Relaxed structures from a DFT study of SiF4 adsorbed on amorphous Al2O3 with 7.2 OH per nm²

They can include metastable forms and reference structures, such as a clean host or a free molecule. Learned potentials proposed many of the starting structures, and made any amorphous part.

A slab (Al36F4H14O61Si), relaxed in r2SCAN+rVV10 with the first 52 atoms held:
116
Lattice="10.3634 0 0 -0.0736 10.699 0 0 0 29" pbc="T T F"
H 0.559 4.656 5
H 9.607 0.713 5.199
H 5.632 10.403 5.731
O 0.467 5.129 5.829
O 9.748 10.666 5.761
H 9.216 6.821 6.071
O 5.081 10.394 6.52
H 5.85 3.325 6.611
H 1.074 0.032 6.696
O 8.667 6.339 6.703
O 9.895 2.857 6.856
O 7.309 9.059 6.923
O 7.394 1.112 7.008
O 5.21 2.731 7.013
O 2.407 3.369 7.13
Al 9.449 4.684 7.081
Al 1.776 5.05 7.104
O 2.843 6.349 7.106
Al 8.641 10.293 7.097
O 1.708 0.529 7.281
Al 1.059 2.227 7.485
Al 5.694 1.061 7.626
O 7.882 4.029 7.639
O 9.609 8.793 7.656
Al 8.473 2.212 7.85
Al 5.698 9.097 7.78
Al 8.071 7.673 7.858
O 3.776 9.044 8.201
Al 3.864 3.176 8.336
O 0.419 4.942 8.326
O 9.387 0.712 8.424
Al 3.141 7.388 8.432
O 4.031 1.361 8.509
O 6.329 7.542 8.528
Al 2.936 10.63 8.5
O 5.972 10.427 8.972
Al 6.879 4.149 9.114
O 0.801 2.328 9.245
O 5.134 4.168 9.174
Al 10.305 8.272 9.16
O 1.593 7.613 9.329
O 9.011 7.104 9.36
O 7.605 2.534 9.503
O 2.728 4.054 9.619
Al 0.226 0.58 9.739
O 4.096 6.629 9.674
Al 0.954 4.024 9.782
O 1.936 10.629 9.955
O 7.274 5.504 10.122
Al 5.875 6.843 10.183
O 9.971 9.604 10.252
Al 4.009 4.947 10.604
Al 5.888 10.118 10.635
Al 8.892 5.941 10.706
O 10.071 4.574 10.959
Al 8.027 1.802 11.098
Al 1.983 7.28 11.082
O 9.746 1.302 11.214
O 6.366 8.446 11.186
O 4.382 10.545 11.466
O 6.879 0.546 11.58
O 2.466 5.649 11.563
O 5.235 5.969 11.62
O 0.274 7.443 11.685
Al 2.55 10.402 11.691
O 4.477 3.606 11.812
Al 10.09 9.153 11.902
O 2.758 8.521 12.063
O 2.283 1.475 12.212
O 7.61 3.08 12.227
O 8.62 5.934 12.52
O 0.902 10.226 12.53
Al 0.421 1.21 12.761
Al 3.484 2.542 12.788
Al 5.995 3.35 12.796
Al 9.71 4.399 12.825
Al 7.054 8.515 12.863
Al 5.316 0.239 13.015
O 8.804 8.627 12.955
O 0.126 2.893 13.33
Al 2.253 5.406 13.293
Al 5.127 6.156 13.323
O 5.049 1.919 13.493
Al 9.955 7.083 13.487
O 0.559 5.55 13.572
O 2.57 3.719 13.803
O 6.486 7.153 13.796
O 6.543 9.975 13.784
O 3.765 10.104 13.832
O 9.308 0.811 13.863
H 1.643 3.341 13.899
O 6.031 4.726 13.929
O 3.484 6.555 13.877
Al 2.845 8.368 13.936
Al 7.637 5.657 14.104
O 0.983 8.085 14.217
O 8.638 4.186 14.393
Al 9.111 2.489 14.557
Al 7.952 10.636 14.667
F 1.444 1.13 14.775
H 3.677 10.294 14.782
O 8.836 6.782 14.948
H 0.775 8.619 14.996
O 7.607 1.615 15.318
H 8.526 7.626 15.344
O 3.164 8.652 15.645
H 6.831 1.954 15.766
O 8.325 9.403 15.82
O 10.24 2.332 16.065
H 2.925 8.011 16.314
Si 1.125 1.161 16.438
H 9.031 9.571 16.449
F 0.612 10.31 16.397
F 2.657 1.532 16.69
H 9.883 2.654 16.901
F 0.716 1.347 18.009

A slab (Al36F4H14O61Si), relaxed in r2SCAN+rVV10 with the first 52 atoms held:
116
Lattice="10.3634 0 0 -0.0736 10.699 0 0 0 29" pbc="T T F"
H 0.559 4.656 5
H 9.607 0.713 5.199
H 5.632 10.403 5.731
O 0.467 5.129 5.829
O 9.748 10.666 5.761
H 9.216 6.821 6.071
O 5.081 10.394 6.52
H 5.85 3.325 6.611
H 1.074 0.032 6.696
O 8.667 6.339 6.703
O 9.895 2.857 6.856
O 7.309 9.059 6.923
O 7.394 1.112 7.008
O 5.21 2.731 7.013
O 2.407 3.369 7.13
Al 9.449 4.684 7.081
Al 1.776 5.05 7.104
O 2.843 6.349 7.106
Al 8.641 10.293 7.097
O 1.708 0.529 7.281
Al 1.059 2.227 7.485
Al 5.694 1.061 7.626
O 7.882 4.029 7.639
O 9.609 8.793 7.656
Al 8.473 2.212 7.85
Al 5.698 9.097 7.78
Al 8.071 7.673 7.858
O 3.776 9.044 8.201
Al 3.864 3.176 8.336
O 0.419 4.942 8.326
O 9.387 0.712 8.424
Al 3.141 7.388 8.432
O 4.031 1.361 8.509
O 6.329 7.542 8.528
Al 2.936 10.63 8.5
O 5.972 10.427 8.972
Al 6.879 4.149 9.114
O 0.801 2.328 9.245
O 5.134 4.168 9.174
Al 10.305 8.272 9.16
O 1.593 7.613 9.329
O 9.011 7.104 9.36
O 7.605 2.534 9.503
O 2.728 4.054 9.619
Al 0.226 0.58 9.739
O 4.096 6.629 9.674
Al 0.954 4.024 9.782
O 1.936 10.629 9.955
O 7.274 5.504 10.122
Al 5.875 6.843 10.183
O 9.971 9.604 10.252
Al 4.009 4.947 10.604
Al 5.886 10.119 10.639
Al 8.892 5.935 10.703
O 10.062 4.562 10.951
Al 8.014 1.81 11.093
Al 1.991 7.286 11.085
O 9.73 1.3 11.206
O 6.366 8.448 11.188
O 4.386 10.539 11.489
O 6.873 0.554 11.585
O 2.466 5.652 11.56
O 5.238 5.968 11.619
O 0.277 7.441 11.68
Al 2.552 10.396 11.694
O 4.49 3.599 11.803
Al 10.093 9.148 11.903
O 2.757 8.53 12.075
O 2.284 1.468 12.224
O 7.615 3.095 12.214
O 8.617 5.923 12.517
O 0.899 10.231 12.531
Al 0.402 1.215 12.72
Al 3.487 2.549 12.777
Al 6.002 3.347 12.802
Al 9.692 4.369 12.817
Al 7.06 8.511 12.866
O 8.806 8.622 12.95
Al 5.335 0.24 13.03
O 0.148 2.882 13.323
Al 2.249 5.422 13.296
Al 5.135 6.155 13.324
O 5.043 1.918 13.498
Al 9.953 7.057 13.466
O 0.547 5.516 13.556
H 1.632 3.352 13.846
O 2.569 3.727 13.784
O 6.495 7.15 13.799
O 6.574 9.98 13.789
O 9.392 0.805 13.923
O 6.038 4.724 13.929
O 3.497 6.562 13.861
O 3.774 10.088 13.879
Al 2.841 8.358 13.965
Al 7.644 5.645 14.112
O 0.984 8.031 14.188
O 8.646 4.167 14.396
Al 9.171 2.484 14.631
Al 8.002 10.621 14.679
H 3.607 10.434 14.768
F 1.66 1.256 14.916
O 8.851 6.768 14.945
H 0.981 8.081 15.157
O 7.634 1.594 15.306
H 8.557 7.617 15.345
O 2.964 8.382 15.716
O 8.364 9.38 15.827
H 6.939 1.903 15.887
O 10.289 2.434 16.093
H 3.01 9.145 16.292
Si 1.339 1.313 16.508
H 9.021 9.589 16.496
H -0.016 3.246 16.606
F 2.673 0.398 16.802
F 0.306 0.21 17.023
F 1.832 2.48 17.481

A slab (Al36F4H14O61Si), relaxed in r2SCAN+rVV10 with the first 52 atoms held:
116
Lattice="10.3634 0 0 -0.0736 10.699 0 0 0 29" pbc="T T F"
H 0.559 4.656 5
H 9.607 0.713 5.199
H 5.632 10.403 5.731
O 0.467 5.129 5.829
O 9.748 10.666 5.761
H 9.216 6.821 6.071
O 5.081 10.394 6.52
H 5.85 3.325 6.611
H 1.074 0.032 6.696
O 8.667 6.339 6.703
O 9.895 2.857 6.856
O 7.309 9.059 6.923
O 7.394 1.112 7.008
O 5.21 2.731 7.013
O 2.407 3.369 7.13
Al 9.449 4.684 7.081
Al 1.776 5.05 7.104
O 2.843 6.349 7.106
Al 8.641 10.293 7.097
O 1.708 0.529 7.281
Al 1.059 2.227 7.485
Al 5.694 1.061 7.626
O 7.882 4.029 7.639
O 9.609 8.793 7.656
Al 8.473 2.212 7.85
Al 5.698 9.097 7.78
Al 8.071 7.673 7.858
O 3.776 9.044 8.201
Al 3.864 3.176 8.336
O 0.419 4.942 8.326
O 9.387 0.712 8.424
Al 3.141 7.388 8.432
O 4.031 1.361 8.509
O 6.329 7.542 8.528
Al 2.936 10.63 8.5
O 5.972 10.427 8.972
Al 6.879 4.149 9.114
O 0.801 2.328 9.245
O 5.134 4.168 9.174
Al 10.305 8.272 9.16
O 1.593 7.613 9.329
O 9.011 7.104 9.36
O 7.605 2.534 9.503
O 2.728 4.054 9.619
Al 0.226 0.58 9.739
O 4.096 6.629 9.674
Al 0.954 4.024 9.782
O 1.936 10.629 9.955
O 7.274 5.504 10.122
Al 5.875 6.843 10.183
O 9.971 9.604 10.252
Al 4.009 4.947 10.604
Al 5.885 10.12 10.639
Al 8.892 5.935 10.703
O 10.061 4.561 10.951
Al 8.014 1.81 11.093
Al 1.99 7.285 11.085
O 9.73 1.3 11.206
O 6.365 8.448 11.188
O 4.385 10.538 11.489
O 6.872 0.554 11.585
O 2.465 5.652 11.56
O 5.237 5.967 11.619
O 0.276 7.44 11.679
Al 2.551 10.395 11.694
O 4.49 3.599 11.802
Al 10.092 9.147 11.903
O 2.756 8.53 12.075
O 2.283 1.467 12.224
O 7.615 3.094 12.215
O 8.616 5.923 12.517
O 0.898 10.23 12.531
Al 0.401 1.214 12.72
Al 3.486 2.549 12.775
Al 6.002 3.346 12.802
Al 9.69 4.368 12.817
Al 7.058 8.51 12.866
O 8.805 8.621 12.95
Al 5.333 0.239 13.03
O 0.146 2.882 13.323
Al 2.248 5.42 13.295
Al 5.133 6.154 13.324
O 5.041 1.917 13.497
Al 9.951 7.056 13.465
O 0.545 5.515 13.556
H 1.63 3.35 13.844
O 2.568 3.725 13.783
O 6.493 7.149 13.799
O 6.571 9.978 13.788
O 9.389 0.804 13.921
O 6.036 4.723 13.929
O 3.496 6.561 13.86
O 3.772 10.088 13.879
Al 2.839 8.357 13.965
Al 7.643 5.644 14.112
O 0.983 8.03 14.187
O 8.645 4.166 14.396
Al 9.167 2.482 14.63
Al 8 10.619 14.677
H 3.606 10.433 14.768
F 1.653 1.253 14.914
O 8.85 6.767 14.945
H 0.98 8.076 15.156
O 7.63 1.593 15.303
H 8.555 7.616 15.345
O 2.963 8.378 15.716
O 8.36 9.379 15.825
H 6.937 1.901 15.888
O 10.283 2.429 16.094
H 3.004 9.142 16.292
Si 1.333 1.309 16.505
H 9.017 9.585 16.495
H -0.021 3.24 16.607
F 2.667 0.394 16.799
F 0.301 0.206 17.021
F 1.829 2.477 17.477

A slab (Al36F4H14O61Si), relaxed in r2SCAN+rVV10 with the first 52 atoms held:
116
Lattice="10.3634 0 0 -0.0736 10.699 0 0 0 29" pbc="T T F"
H 0.559 4.656 5
H 9.607 0.713 5.199
H 5.632 10.403 5.731
O 0.467 5.129 5.829
O 9.748 10.666 5.761
H 9.216 6.821 6.071
O 5.081 10.394 6.52
H 5.85 3.325 6.611
H 1.074 0.032 6.696
O 8.667 6.339 6.703
O 9.895 2.857 6.856
O 7.309 9.059 6.923
O 7.394 1.112 7.008
O 5.21 2.731 7.013
O 2.407 3.369 7.13
Al 9.449 4.684 7.081
Al 1.776 5.05 7.104
O 2.843 6.349 7.106
Al 8.641 10.293 7.097
O 1.708 0.529 7.281
Al 1.059 2.227 7.485
Al 5.694 1.061 7.626
O 7.882 4.029 7.639
O 9.609 8.793 7.656
Al 8.473 2.212 7.85
Al 5.698 9.097 7.78
Al 8.071 7.673 7.858
O 3.776 9.044 8.201
Al 3.864 3.176 8.336
O 0.419 4.942 8.326
O 9.387 0.712 8.424
Al 3.141 7.388 8.432
O 4.031 1.361 8.509
O 6.329 7.542 8.528
Al 2.936 10.63 8.5
O 5.972 10.427 8.972
Al 6.879 4.149 9.114
O 0.801 2.328 9.245
O 5.134 4.168 9.174
Al 10.305 8.272 9.16
O 1.593 7.613 9.329
O 9.011 7.104 9.36
O 7.605 2.534 9.503
O 2.728 4.054 9.619
Al 0.226 0.58 9.739
O 4.096 6.629 9.674
Al 0.954 4.024 9.782
O 1.936 10.629 9.955
O 7.274 5.504 10.122
Al 5.875 6.843 10.183
O 9.971 9.604 10.252
Al 4.009 4.947 10.604
Al 5.897 10.119 10.642
Al 8.883 5.948 10.692
O 10.031 4.587 10.896
Al 8.019 1.821 11.081
Al 2 7.262 11.086
O 9.714 1.262 11.223
O 6.4 8.454 11.201
O 4.407 10.525 11.507
O 6.876 0.576 11.577
O 2.49 5.643 11.581
O 5.24 5.977 11.623
O 0.282 7.421 11.667
Al 2.575 10.386 11.691
O 4.528 3.574 11.787
Al 10.114 9.12 11.892
O 2.744 8.532 12.069
O 7.669 3.148 12.164
O 2.378 1.384 12.383
O 8.618 5.931 12.511
O 0.882 10.228 12.537
Al 0.422 1.212 12.703
Al 9.651 4.348 12.746
Al 6.047 3.344 12.778
Al 3.542 2.574 12.864
O 0.403 2.975 12.92
Al 7.098 8.514 12.886
Al 5.403 0.236 13.038
O 8.849 8.636 12.979
H 1.283 3.289 13.286
Al 2.286 5.358 13.329
Al 5.16 6.145 13.331
O 5.125 1.915 13.507
O 0.559 5.488 13.522
Al 9.995 7.026 13.462
O 2.653 3.73 13.837
O 6.516 7.153 13.814
O 6.713 10.027 13.78
O 6.09 4.719 13.916
O 3.521 6.561 13.884
Al 2.883 8.328 13.945
O 3.998 9.932 13.919
O 9.552 1.062 14.088
Al 7.678 5.629 14.105
O 1.018 8.024 14.179
O 8.712 4.114 14.334
Al 8.148 10.674 14.647
O 8.89 6.729 14.938
H 4.028 9.969 14.893
Al 9.157 2.586 15.089
H 1.437 3.236 15.121
H 0.868 8.33 15.082
O 7.622 1.532 15.382
H 8.622 7.569 15.362
O 0.629 2.993 15.634
O 3.031 8.622 15.697
O 8.615 9.424 15.756
H 6.97 1.691 16.066
H 3.014 7.894 16.317
H 8.934 9.629 16.636
F 9.146 2.93 16.866
Si 0.525 3.658 17.182
F 2.031 4.222 17.172
F 10.14 5.023 17.446
F 0.616 2.67 18.407

A slab (Al36F4H14O61Si), relaxed in r2SCAN+rVV10 with the first 52 atoms held:
116
Lattice="10.3634 0 0 -0.0736 10.699 0 0 0 29" pbc="T T F"
H 0.559 4.656 5
H 9.607 0.713 5.199
H 5.632 10.403 5.731
O 0.467 5.129 5.829
O 9.748 10.666 5.761
H 9.216 6.821 6.071
O 5.081 10.394 6.52
H 5.85 3.325 6.611
H 1.074 0.032 6.696
O 8.667 6.339 6.703
O 9.895 2.857 6.856
O 7.309 9.059 6.923
O 7.394 1.112 7.008
O 5.21 2.731 7.013
O 2.407 3.369 7.13
Al 9.449 4.684 7.081
Al 1.776 5.05 7.104
O 2.843 6.349 7.106
Al 8.641 10.293 7.097
O 1.708 0.529 7.281
Al 1.059 2.227 7.485
Al 5.694 1.061 7.626
O 7.882 4.029 7.639
O 9.609 8.793 7.656
Al 8.473 2.212 7.85
Al 5.698 9.097 7.78
Al 8.071 7.673 7.858
O 3.776 9.044 8.201
Al 3.864 3.176 8.336
O 0.419 4.942 8.326
O 9.387 0.712 8.424
Al 3.141 7.388 8.432
O 4.031 1.361 8.509
O 6.329 7.542 8.528
Al 2.936 10.63 8.5
O 5.972 10.427 8.972
Al 6.879 4.149 9.114
O 0.801 2.328 9.245
O 5.134 4.168 9.174
Al 10.305 8.272 9.16
O 1.593 7.613 9.329
O 9.011 7.104 9.36
O 7.605 2.534 9.503
O 2.728 4.054 9.619
Al 0.226 0.58 9.739
O 4.096 6.629 9.674
Al 0.954 4.024 9.782
O 1.936 10.629 9.955
O 7.274 5.504 10.122
Al 5.875 6.843 10.183
O 9.971 9.604 10.252
Al 4.009 4.947 10.604
Al 5.882 10.123 10.642
Al 8.892 5.934 10.704
O 10.069 4.563 10.957
Al 8.013 1.807 11.093
Al 1.988 7.282 11.081
O 9.735 1.313 11.199
O 6.361 8.448 11.19
O 4.383 10.546 11.499
O 6.885 0.542 11.583
O 2.471 5.652 11.563
O 5.237 5.968 11.618
O 0.28 7.443 11.679
Al 2.548 10.402 11.69
O 4.483 3.601 11.812
Al 10.095 9.149 11.904
O 2.754 8.529 12.066
O 2.284 1.467 12.247
O 7.605 3.093 12.204
O 8.624 5.931 12.515
O 0.896 10.24 12.528
Al 0.395 1.226 12.714
Al 3.493 2.543 12.795
Al 6.001 3.343 12.805
Al 9.709 4.376 12.827
Al 7.061 8.514 12.866
O 8.809 8.624 12.953
Al 5.327 0.227 13.052
O 0.164 2.887 13.35
Al 2.256 5.407 13.294
Al 5.138 6.151 13.321
O 5.05 1.913 13.501
Al 9.954 7.064 13.468
O 0.559 5.534 13.557
O 2.587 3.726 13.806
O 6.494 7.151 13.797
O 6.584 9.979 13.798
O 9.373 0.819 13.888
H 1.659 3.346 13.905
O 6.036 4.724 13.931
O 3.497 6.553 13.874
Al 2.849 8.354 13.939
O 3.809 10.056 13.892
Al 7.647 5.645 14.105
O 0.987 8.062 14.186
O 8.641 4.168 14.371
Al 9.161 2.491 14.63
Al 8.014 10.628 14.675
O 8.853 6.769 14.941
H 3.746 10.208 14.853
F 1.694 1.312 15.103
H 0.85 8.364 15.093
O 7.636 1.595 15.309
H 8.568 7.612 15.358
O 3.069 8.593 15.673
O 8.429 9.405 15.826
H 6.977 1.889 15.937
F 10.168 2.411 16.064
H 3.017 7.878 16.304
H 9.027 9.658 16.535
Si 1.365 1.444 16.678
F 0.299 0.355 17.154
F 2.696 0.658 17.16
O 1.614 2.835 17.486
H 2.406 2.789 18.027
